Relaxed point defects in HfZr2N6Li6 (P-31m)

Each is one defect in a periodic cell, named by the atoms that it adds and removes. Nearby atoms may have rearranged, and its site needn't be the most stable one. Unless it was free, the lattice is the bulk crystal's, which may come from another functional.

One N vacancy (Hf8Li48N47Zr16), relaxed in r2SCAN:
119
Lattice="0 0 10.8511 5.659 9.8017 0 -11.3181 0 0" pbc="T T T"
Hf -5.669 0 0.004
Zr -2.855 1.643 0.012
Zr -5.643 3.284 0.013
Zr 0.002 3.258 0.005
Hf -2.828 4.878 0.01
Hf 2.831 4.924 0.01
Zr -5.657 6.543 0.005
Zr 0.016 6.518 0.013
Zr 2.804 8.159 0.012
N -3.793 0 1.215
N -6.61 1.626 1.207
N -0.935 1.608 1.204
N -9.418 3.265 1.206
N -3.767 3.281 1.225
N -6.614 4.906 1.215
N -0.955 4.896 1.215
N -3.759 6.537 1.206
N 1.892 6.521 1.225
N -0.95 8.176 1.207
N 4.724 8.194 1.204
Li -7.465 0 2.11
Li -1.879 0 2.079
Li -4.732 1.626 2.096
Li 0.91 1.683 2.104
Li -7.551 3.262 2.08
Li -1.877 3.261 2.096
Li -4.714 4.917 2.096
Li 0.945 4.884 2.096
Li -7.536 6.541 2.096
Li -1.892 6.54 2.08
Li -4.749 8.119 2.104
Li 0.927 8.176 2.096
Li -3.771 0 3.346
Li -3.773 3.269 3.346
Li -6.606 4.897 3.346
Li -0.947 4.905 3.346
Li 1.886 6.533 3.346
Li -9.425 0 3.412
Li -6.613 1.649 3.358
Li -0.95 1.617 3.354
Li -9.416 3.263 3.355
Li -3.757 6.539 3.355
Li -0.954 8.153 3.358
Li 4.709 8.185 3.354
N -7.533 0 4.221
N -1.877 0 4.221
N -10.381 1.621 4.218
N -4.725 1.624 4.218
N -7.552 3.279 4.223
N -1.892 3.276 4.216
N -4.703 4.903 4.217
N 0.956 4.899 4.217
N -1.893 6.523 4.223
N 3.767 6.525 4.216
N -4.722 8.181 4.218
N 0.934 8.178 4.218
Hf -5.66 0 5.426
Hf -0.002 0 5.435
Zr -8.488 1.636 5.44
Zr -2.831 1.633 5.427
Zr -5.658 3.269 5.428
Zr -0.001 3.266 5.424
Hf -2.829 4.901 5.426
Hf 2.83 4.901 5.426
Zr -5.66 6.535 5.424
Zr 0.001 6.533 5.428
Zr -2.829 8.166 5.44
Zr 2.828 8.168 5.427
N -9.444 0 6.643
N -3.784 0 6.638
N -6.595 1.623 6.642
N -0.938 1.625 6.64
N -3.767 3.278 6.635
N 1.891 3.278 6.641
N -6.615 4.9 6.638
N -0.956 4.901 6.638
N -3.768 6.524 6.641
N 1.892 6.524 6.635
N -0.936 8.179 6.642
N 4.721 8.177 6.64
Li -7.554 0 7.514
Li -1.883 0 7.504
Li -10.373 1.622 7.512
Li -4.704 1.634 7.501
Li -7.546 3.267 7.506
Li -1.896 3.281 7.5
Li -4.72 4.891 7.501
Li 0.939 4.911 7.501
Li -1.887 6.534 7.506
Li 3.763 6.521 7.5
Li -4.714 8.18 7.512
Li 0.955 8.167 7.501
Li -6.568 1.628 8.75
Li -0.961 1.667 8.748
Li 1.867 3.295 8.749
Li -3.793 6.507 8.749
Li -6.62 8.135 8.748
Li -0.908 8.173 8.75
Li -9.432 0 8.803
Li -3.779 0 8.767
Li -3.774 3.269 8.769
Li -6.601 4.906 8.768
Li -0.942 4.896 8.768
Li 1.885 6.533 8.769
N -1.863 0 9.62
N -4.716 1.625 9.641
N -7.558 3.268 9.623
N -1.899 3.284 9.641
N -4.706 4.896 9.641
N 0.953 4.906 9.641
N -1.899 6.534 9.623
N 3.76 6.517 9.641
N 0.943 8.177 9.641
N -7.54 0 9.655
N -10.378 1.613 9.657
N -4.719 8.189 9.657
Hf -0.103 0 10.771
Zr -8.442 1.715 10.779
Zr -2.783 8.087 10.779
